Relaxed structures: R3c BiFeO3(11-20) on R-3c LaAlO3(10-14)

1 cell of BiFeO3(11-20) on 1 of LaAlO3(10-14), with [1-10-1] along [1-210]; the film is strained by −3.8% and −4.5% in the plane and +2.7% along its normal. The learned potential PET-MAD placed the film on the substrate, for up to three pairs of terminations. DFT then relaxed up to 6 Å on each side of the interface, with the rest of the substrate held and the rest of the film rigid, and the same atoms of each slab alone.

The interface (14 Al, 14 Bi, 14 Fe, 14 La and 84 O atoms), relaxed in r2SCAN+rVV10:
140
Lattice="5.3496 0 0 0 7.5583 0 0 0 51.2" pbc="T T F"
O 4.331 3.742 6.635
O 4.316 7.544 6.679
O 2.484 1.871 7.543
La 5.292 1.87 7.636
O 2.603 5.635 7.603
La 5.268 5.641 7.6
Al 2.841 3.738 7.726
Al 2.821 7.549 7.748
O 1.249 7.492 8.825
O 1.307 3.794 8.901
O 3.873 0.053 9.219
O 3.935 3.668 9.152
Al 5.344 3.751 10.342
La 2.647 5.626 10.339
O 5.26 5.645 10.322
Al 0.007 7.535 10.341
O 0.126 1.863 10.361
La 2.646 1.879 10.386
O 1.434 7.44 11.583
O 4.011 3.67 11.696
O 1.331 3.849 11.685
O 4.123 0.06 11.803
La 0 1.868 13.017
O 2.524 1.868 13.017
Al 2.675 3.758 13.017
La 0 5.647 13.017
O 2.825 5.647 13.017
Al 2.675 7.537 13.017
O 4.087 3.655 14.276
O 1.262 7.434 14.276
O 3.937 0.089 14.427
O 1.413 3.868 14.427
O 0.15 1.875 15.686
La 2.675 1.875 15.686
Al 0 3.765 15.686
La 2.675 5.654 15.686
O 5.199 5.654 15.686
Al 0 7.544 15.686
O 3.937 3.662 16.946
O 1.413 7.441 16.946
O 4.087 0.096 17.096
O 1.262 3.875 17.096
La 0 1.882 18.356
O 2.524 1.882 18.356
Al 2.675 3.772 18.356
La 0 5.662 18.356
O 2.825 5.662 18.356
Al 2.675 7.551 18.356
O 4.089 3.704 19.611
O 1.265 7.429 19.618
O 3.937 0.068 19.767
O 1.415 3.894 19.771
O 0.142 1.887 20.937
Al 0.004 0.013 21.022
La 2.668 1.885 21.018
Al 0.001 3.76 21.02
La 2.674 5.671 21.008
O 5.229 5.665 21.095
O 3.939 3.594 22.268
O 1.407 7.557 22.297
O 4.095 0.173 22.431
O 1.25 3.782 22.466
O 2.84 5.666 23.465
La 5.346 1.902 23.667
Al 2.711 3.805 23.695
La 5.346 5.664 23.668
Al 2.701 7.545 23.686
O 2.563 1.888 23.832
O 4.183 3.846 24.893
O 1.357 7.236 24.962
O 3.966 7.447 25.114
O 1.568 4.048 25.174
O 0.289 1.897 26.075
Bi 2.479 2.07 26.437
Bi 2.45 5.87 26.371
Fe 5.293 0.06 26.506
Fe 5.29 3.806 26.482
O 0.207 5.689 26.799
O 1.724 0.236 27.62
O 1.389 3.405 27.937
O 4.052 3.352 27.881
O 4.392 0.245 28.197
O 2.931 5.67 28.878
Fe 2.659 0.042 29.308
Fe 2.656 3.83 29.337
Bi 5.165 2.087 29.35
Bi 5.147 5.855 29.362
O 2.939 1.886 29.808
O 4.383 4.019 30.515
O 1.375 7.153 30.691
O 4.054 7.142 30.836
O 1.706 3.959 31.053
O 0.244 1.897 31.809
Fe 0.008 0.045 32.221
Bi 2.498 2.096 32.212
Fe 0.007 3.824 32.203
Bi 2.498 5.874 32.212
O 0.245 5.676 32.614
O 1.706 0.181 33.37
O 4.029 3.44 33.544
O 1.356 3.439 33.734
O 4.38 0.18 33.907
O 2.919 5.676 34.663
Fe 2.682 0.044 35.057
Bi 5.173 2.095 35.066
Fe 2.682 3.824 35.075
Bi 5.173 5.876 35.066
O 2.92 1.896 35.468
O 4.381 3.96 36.225
O 1.354 7.219 36.398
O 4.03 7.218 36.588
O 1.706 3.959 36.761
O 0.244 1.897 37.517
Fe 0.008 0.045 37.929
Bi 2.498 2.096 37.92
Fe 0.007 3.824 37.911
Bi 2.498 5.874 37.92
O 0.245 5.676 38.322
O 1.706 0.181 39.079
O 4.029 3.44 39.252
O 1.352 3.4 39.397
O 4.363 0.271 39.587
O 2.929 5.692 40.272
Bi 5.137 2.066 40.701
Fe 2.67 3.847 40.749
Fe 2.7 0.031 40.753
Bi 5.198 5.796 40.768
O 2.851 1.912 41.218
O 4.228 4.007 42.037
O 1.315 7.181 41.976
O 1.52 4.321 42.154
O 3.985 7.177 42.3
O 0.257 1.92 43.255
Fe 0.165 3.872 43.424
Fe 0.11 7.518 43.41
Bi 2.444 1.915 43.738
Bi 2.38 5.692 43.795
O 0.14 5.677 44.047
O 1.597 0.159 44.635
O 1.616 3.627 44.713

The strained slab of R3c BiFeO3(11-20) alone (14 Bi, 14 Fe and 42 O atoms), relaxed in r2SCAN+rVV10:
70
Lattice="5.3496 0 0 0 7.5583 0 0 0 33.6" pbc="T T F"
O 1.717 7.401 7.103
O 1.713 3.87 7.194
O 0.114 1.874 7.72
Bi 2.433 1.873 7.986
Bi 2.485 5.659 8.075
Fe 0.162 0.086 8.357
Fe 0.103 3.692 8.396
O 0.291 5.665 8.529
O 3.96 3.302 9.534
O 1.493 0.567 9.663
O 4.231 0.22 9.79
O 1.247 3.381 9.881
O 2.842 5.651 10.557
Fe 2.644 0.037 11.063
Bi 5.143 1.99 11.072
Fe 2.656 3.787 11.08
Bi 5.127 5.811 11.111
O 2.908 1.878 11.612
O 4.369 4.035 12.23
O 1.353 7.106 12.439
O 4.044 7.136 12.537
O 1.689 3.942 12.788
O 0.227 1.88 13.544
Bi 2.482 2.08 13.947
Fe 5.34 3.807 13.937
Bi 2.481 5.857 13.946
Fe 5.34 0.028 13.956
O 0.229 5.659 14.349
O 1.69 0.164 15.105
O 4.012 3.423 15.278
O 1.339 3.422 15.469
O 4.364 0.163 15.642
O 2.902 5.659 16.398
Fe 2.665 0.028 16.791
Bi 5.156 2.078 16.8
Fe 2.666 3.807 16.81
Bi 5.156 5.859 16.801
O 2.903 1.88 17.203
O 4.364 3.943 17.959
O 1.337 7.202 18.133
O 4.014 7.202 18.323
O 1.689 3.942 18.496
O 0.227 1.88 19.252
Fe 5.34 3.807 19.646
Fe 5.34 0.028 19.664
Bi 2.482 2.08 19.655
Bi 2.481 5.857 19.655
O 0.229 5.659 20.057
O 1.69 0.164 20.814
O 4.012 3.423 20.987
O 1.335 3.383 21.132
O 4.346 0.254 21.322
O 2.913 5.675 22.007
Bi 5.12 2.05 22.435
Fe 2.683 0.014 22.488
Fe 2.653 3.83 22.484
Bi 5.181 5.779 22.503
O 2.835 1.895 22.953
O 1.298 7.164 23.711
O 4.211 3.99 23.771
O 1.503 4.304 23.889
O 3.968 7.16 24.035
O 0.241 1.903 24.99
Fe 0.094 7.501 25.145
Fe 0.148 3.855 25.159
Bi 2.427 1.898 25.473
Bi 2.363 5.675 25.529
O 0.124 5.661 25.782
O 1.581 0.142 26.37
O 1.599 3.61 26.448

The interface (14 Al, 14 Bi, 14 Fe, 14 La and 84 O atoms), relaxed in r2SCAN+rVV10:
140
Lattice="5.3496 0 0 0 7.5583 0 0 0 51.2" pbc="T T F"
O 4.331 3.742 6.65
O 4.316 7.544 6.693
O 2.484 1.871 7.557
O 2.603 5.635 7.617
La 5.268 5.641 7.615
La 5.292 1.87 7.651
Al 2.841 3.738 7.74
Al 2.821 7.549 7.762
O 1.249 7.492 8.839
O 1.307 3.794 8.915
O 3.873 0.053 9.233
O 3.935 3.668 9.166
O 5.26 5.645 10.337
O 0.126 1.863 10.375
La 2.646 1.879 10.4
Al 5.344 3.751 10.356
La 2.647 5.626 10.354
Al 0.007 7.535 10.355
O 1.434 7.44 11.597
O 4.011 3.67 11.71
O 1.331 3.849 11.7
O 4.123 0.06 11.818
La 0 1.868 13.031
O 2.524 1.868 13.031
Al 2.675 3.758 13.031
La 0 5.647 13.031
O 2.825 5.647 13.031
Al 2.675 7.537 13.031
O 4.087 3.655 14.291
O 1.262 7.434 14.291
O 3.937 0.089 14.441
O 1.413 3.868 14.441
O 0.15 1.875 15.701
La 2.675 1.875 15.701
Al 0 3.765 15.701
La 2.675 5.654 15.701
O 5.199 5.654 15.701
Al 0 7.544 15.701
O 3.937 3.662 16.96
O 1.413 7.441 16.96
O 4.087 0.096 17.11
O 1.262 3.875 17.11
La 0 1.882 18.37
O 2.524 1.882 18.37
Al 2.675 3.772 18.37
La 0 5.662 18.37
O 2.825 5.662 18.37
Al 2.675 7.551 18.37
O 4.088 3.735 19.628
O 1.252 7.449 19.615
O 3.923 0.038 19.796
O 1.417 3.872 19.782
O 0.06 1.887 20.939
Al 0.008 0.016 21.037
La 2.683 1.9 21.041
Al 0.002 3.76 21.036
La 2.68 5.677 21.024
O 5.303 5.667 21.118
O 1.439 0.099 22.27
O 3.95 3.674 22.308
O 4.126 0.093 22.491
O 1.26 3.687 22.457
O 2.631 5.673 23.471
La 0.029 1.888 23.687
Al 2.671 3.794 23.706
La 0.016 5.675 23.685
Al 2.66 7.534 23.714
O 2.721 1.892 23.857
O 1.182 7.449 24.9
O 4.027 4.076 24.977
O 1.413 3.945 25.135
O 3.798 7.322 25.204
O 5.11 1.884 26.09
Bi 2.924 5.459 26.396
Bi 2.908 1.7 26.46
Fe 0.088 3.724 26.527
Fe 0.093 7.529 26.5
O 5.168 5.651 26.817
O 3.661 3.547 27.64
O 1.336 0.428 27.895
O 4.001 0.382 27.962
O 0.992 3.539 28.214
O 2.453 5.67 28.893
Fe 2.724 3.739 29.328
Bi 0.22 1.694 29.37
Bi 0.234 5.484 29.382
Fe 2.728 7.51 29.359
O 2.447 1.896 29.825
O 1.002 7.322 30.533
O 4.009 4.187 30.709
O 1.33 4.198 30.854
O 3.679 7.381 31.074
O 5.141 1.885 31.83
Bi 2.887 1.685 32.233
Fe 0.028 3.736 32.242
Bi 2.887 5.466 32.232
Fe 0.029 7.516 32.223
O 5.14 5.664 32.635
O 3.679 3.601 33.391
O 1.356 0.342 33.564
O 4.029 0.342 33.755
O 1.004 3.602 33.928
O 2.466 5.664 34.684
Bi 0.212 1.687 35.086
Fe 2.703 3.737 35.077
Bi 0.212 5.464 35.087
Fe 2.703 7.516 35.096
O 2.465 1.885 35.489
O 1.004 7.38 36.245
O 4.031 4.121 36.419
O 1.355 4.122 36.609
O 3.679 7.381 36.782
O 5.141 1.885 37.538
Bi 2.887 1.685 37.941
Bi 2.887 5.466 37.941
Fe 0.029 7.516 37.932
Fe 0.028 3.736 37.95
O 5.14 5.664 38.343
O 3.679 3.601 39.1
O 1.356 0.342 39.273
O 4.016 0.371 39.459
O 1.043 3.537 39.582
O 2.502 5.66 40.308
Bi 0.198 5.485 40.684
Bi 0.223 1.695 40.758
Fe 2.724 3.741 40.815
Fe 2.736 7.496 40.832
O 2.434 1.874 41.292
O 1.02 7.271 41.812
O 1.349 4.32 42.144
O 3.981 4.046 42.271
O 3.746 7.22 42.489
O 0.222 1.855 43.273
Fe 0.149 3.813 43.519
Fe 0.058 7.316 43.461
Bi 2.39 1.76 43.821
Bi 2.788 5.506 43.755
O 4.966 5.546 44.211
O 1.518 7.523 44.595
O 1.613 3.567 44.712

The strained slab of R3c BiFeO3(11-20) alone (14 Bi, 14 Fe and 42 O atoms), relaxed in r2SCAN+rVV10:
70
Lattice="5.3496 0 0 0 7.5583 0 0 0 33.6" pbc="T T F"
O 1.694 7.418 7.147
O 1.652 3.727 7.279
O 4.979 1.836 7.616
Bi 2.766 1.797 8.07
Bi 2.436 5.585 8.079
Fe 0.144 0.08 8.267
Fe 0.059 3.605 8.341
O 0.225 5.637 8.487
O 3.737 3.483 9.383
O 4.028 0.279 9.616
O 1.35 0.611 9.664
O 0.988 3.482 10.015
O 2.394 5.691 10.481
Fe 2.731 3.736 11.011
Fe 2.743 7.55 11.033
Bi 0.207 5.508 11.089
Bi 0.178 1.715 11.15
O 2.451 1.909 11.598
O 1.022 7.304 12.243
O 4 4.208 12.41
O 1.338 4.246 12.56
O 3.694 7.401 12.783
O 5.156 1.905 13.539
Bi 2.902 1.705 13.942
Bi 2.902 5.486 13.941
Fe 0.043 7.537 13.932
Fe 0.043 3.757 13.951
O 5.155 5.684 14.344
O 3.694 3.621 15.1
O 1.371 0.362 15.273
O 4.044 0.363 15.464
O 1.019 3.622 15.637
O 2.481 5.684 16.393
Bi 0.227 1.707 16.795
Fe 2.718 3.757 16.786
Bi 0.227 5.484 16.796
Fe 2.717 7.536 16.805
O 2.48 1.905 17.198
O 1.019 7.4 17.954
O 4.046 4.141 18.128
O 1.369 4.142 18.318
O 3.694 7.401 18.491
O 5.156 1.905 19.247
Bi 2.902 5.486 19.649
Fe 0.043 7.537 19.64
Bi 2.902 1.705 19.65
Fe 0.043 3.757 19.659
O 5.155 5.684 20.052
O 3.694 3.621 20.808
O 1.371 0.362 20.982
O 4.031 0.392 21.168
O 1.058 3.557 21.291
O 2.517 5.68 22.017
Bi 0.213 5.505 22.392
Bi 0.238 1.716 22.466
Fe 2.74 3.761 22.524
Fe 2.751 7.516 22.541
O 2.45 1.894 23.001
O 1.035 7.291 23.521
O 1.364 4.34 23.853
O 3.996 4.066 23.98
O 3.761 7.24 24.198
O 0.237 1.875 24.982
Fe 0.164 3.833 25.228
Fe 0.073 7.336 25.17
Bi 2.405 1.78 25.53
Bi 2.803 5.526 25.464
O 4.981 5.567 25.92
O 1.533 7.543 26.304
O 1.628 3.587 26.421

The interface (14 Al, 14 Bi, 14 Fe, 14 La and 84 O atoms), relaxed in r2SCAN+rVV10:
140
Lattice="5.3496 0 0 0 7.5583 0 0 0 51.2" pbc="T T F"
O 1.676 3.75 6.662
O 3.669 7.53 6.665
O 0.037 1.844 7.636
La 2.666 1.843 7.612
La 2.683 5.625 7.612
O 5.315 5.625 7.634
Al 0.211 3.741 7.753
Al 5.137 7.52 7.754
O 3.907 3.704 8.763
O 1.441 7.483 8.768
O 4.159 0.001 9.264
O 1.188 3.781 9.262
O 2.598 1.855 10.34
Al 2.676 3.744 10.345
O 2.753 5.633 10.341
Al 2.672 7.523 10.347
La 0.007 1.851 10.367
La 5.341 5.63 10.367
O 4.128 3.674 11.559
O 1.222 7.453 11.561
O 3.88 0.045 11.827
O 1.469 3.824 11.828
O 0.15 1.861 13.021
La 2.675 1.861 13.021
Al 0 3.75 13.021
La 2.675 5.64 13.021
O 5.199 5.64 13.021
Al 0 7.53 13.021
O 3.937 3.647 14.281
O 1.413 7.427 14.281
O 4.087 0.081 14.431
O 1.262 3.861 14.431
La 0 1.868 15.691
O 2.524 1.868 15.691
Al 2.675 3.758 15.691
La 0 5.647 15.691
O 2.825 5.647 15.691
Al 2.675 7.537 15.691
O 4.087 3.655 16.951
O 1.262 7.434 16.951
O 3.937 0.089 17.101
O 1.413 3.868 17.101
O 0.15 1.875 18.361
La 2.675 1.875 18.361
Al 0 3.765 18.361
La 2.675 5.654 18.361
O 5.199 5.654 18.361
Al 0 7.544 18.361
O 3.94 3.643 19.623
O 1.415 7.476 19.615
O 4.09 0.108 19.777
O 1.262 3.84 19.772
O 2.816 5.659 20.942
La 5.349 1.885 21.013
Al 2.679 3.785 21.026
La 5.343 5.657 21.023
Al 2.675 7.532 21.025
O 2.554 1.879 21.099
O 4.082 3.771 22.301
O 1.263 7.367 22.272
O 1.42 3.945 22.436
O 3.924 7.555 22.471
O 0.164 1.88 23.47
Al 0.036 0.019 23.7
La 2.671 1.878 23.673
Al 0.025 3.759 23.691
La 2.671 5.674 23.672
O 5.237 5.66 23.836
O 1.508 0.06 24.897
O 4.031 3.45 24.966
O 1.29 3.661 25.119
O 4.242 0.261 25.179
O 2.964 5.67 26.079
Bi 5.124 2.084 26.376
Bi 5.153 5.843 26.441
Fe 2.615 0.02 26.486
Fe 2.617 3.833 26.51
O 2.881 1.903 26.803
O 4.398 4.008 27.624
O 1.377 7.125 27.886
O 4.064 7.178 27.942
O 1.717 4.017 28.202
O 0.256 1.885 28.883
Fe 5.331 0.044 29.342
Fe 5.334 3.815 29.313
Bi 2.472 2.069 29.366
Bi 2.49 5.86 29.355
O 0.264 5.659 29.812
O 1.708 0.233 30.52
O 4.049 3.368 30.696
O 1.379 3.357 30.841
O 4.38 0.174 31.058
O 2.918 5.669 31.813
Fe 2.681 0.038 32.207
Bi 5.172 2.088 32.216
Fe 2.682 3.818 32.226
Bi 5.173 5.869 32.217
O 2.92 1.89 32.618
O 4.381 3.954 33.375
O 1.354 7.213 33.548
O 4.03 7.212 33.738
O 1.705 3.953 33.912
O 0.244 1.89 34.667
Fe 0.007 0.039 35.08
Bi 2.498 2.09 35.071
Fe 0.006 3.817 35.061
Bi 2.497 5.867 35.07
O 0.245 5.669 35.472
O 1.706 0.175 36.229
O 4.029 3.433 36.402
O 1.355 3.433 36.593
O 4.38 0.174 36.766
O 2.918 5.669 37.522
Fe 2.681 0.038 37.915
Bi 5.172 2.088 37.924
Fe 2.682 3.818 37.934
Bi 5.173 5.869 37.925
O 2.92 1.89 38.327
O 4.381 3.954 39.083
O 1.354 7.213 39.256
O 4.027 7.188 39.419
O 1.701 4.004 39.608
O 0.229 1.923 40.348
Bi 2.476 5.904 40.726
Fe 5.315 0.075 40.793
Bi 2.513 2.088 40.764
Fe 0.008 3.811 40.756
O 0.226 5.659 41.153
O 1.635 0.201 41.835
O 3.959 3.479 42.002
O 4.282 0.218 42.377
O 1.345 3.386 42.389
Fe 2.771 3.751 43.526
Bi 5.05 5.739 43.546
O 2.798 5.804 43.53
Fe 2.236 0.05 43.617
Bi 5.033 1.886 43.789
O 2.882 1.702 44.123
O 0.647 7.452 44.62
O 4.199 3.893 44.687

The strained slab of R3c BiFeO3(11-20) alone (14 Bi, 14 Fe and 42 O atoms), relaxed in r2SCAN+rVV10:
70
Lattice="5.3496 0 0 0 7.5583 0 0 0 33.6" pbc="T T F"
O 1.31 3.709 7.114
O 4.831 0.167 7.336
O 2.672 5.835 7.757
Bi 0.41 5.764 7.97
Bi 0.331 2.095 8.213
Fe 3.184 0.01 8.295
Fe 2.76 3.931 8.309
O 2.517 1.783 8.421
O 4.384 4.063 9.301
O 1.22 6.97 9.622
O 1.692 4.034 9.911
O 3.814 7.376 10.044
O 0.299 1.877 10.584
Fe 5.313 3.823 11.03
Fe 5.324 0.008 11.121
Bi 2.466 5.852 11.137
Bi 2.506 2.035 11.152
O 0.203 5.629 11.632
O 1.701 0.236 12.27
O 4.063 3.329 12.452
O 1.385 3.331 12.592
O 4.365 0.156 12.838
O 2.903 5.652 13.594
Fe 2.666 0.021 13.987
Bi 5.157 2.071 13.996
Fe 2.667 3.8 14.006
Bi 5.158 5.852 13.997
O 2.905 1.873 14.399
O 4.366 3.936 15.155
O 1.339 7.195 15.328
O 4.015 7.194 15.519
O 1.69 3.935 15.692
O 0.229 1.873 16.448
Fe 5.341 3.8 16.841
Fe 5.342 0.021 16.86
Bi 2.483 2.073 16.851
Bi 2.482 5.85 16.85
O 0.23 5.652 17.253
O 1.691 0.157 18.009
O 4.014 3.416 18.183
O 1.34 3.415 18.373
O 4.365 0.156 18.546
O 2.903 5.652 19.302
Fe 2.666 0.021 19.695
Bi 5.157 2.071 19.704
Fe 2.667 3.8 19.714
Bi 5.158 5.852 19.705
O 2.905 1.873 20.107
O 4.366 3.936 20.863
O 1.339 7.195 21.037
O 4.012 7.17 21.199
O 1.686 3.987 21.389
O 0.214 1.905 22.128
Bi 2.498 2.071 22.544
Fe 5.342 3.793 22.536
Bi 2.461 5.886 22.506
Fe 5.3 0.058 22.573
O 0.21 5.641 22.933
O 1.62 0.184 23.616
O 3.944 3.461 23.782
O 4.267 0.201 24.157
O 1.329 3.369 24.169
Fe 2.756 3.733 25.306
Bi 5.035 5.721 25.326
O 2.783 5.787 25.31
Fe 2.221 0.032 25.397
Bi 5.018 1.869 25.57
O 2.867 1.684 25.903
O 0.632 7.435 26.4
O 4.184 3.876 26.467
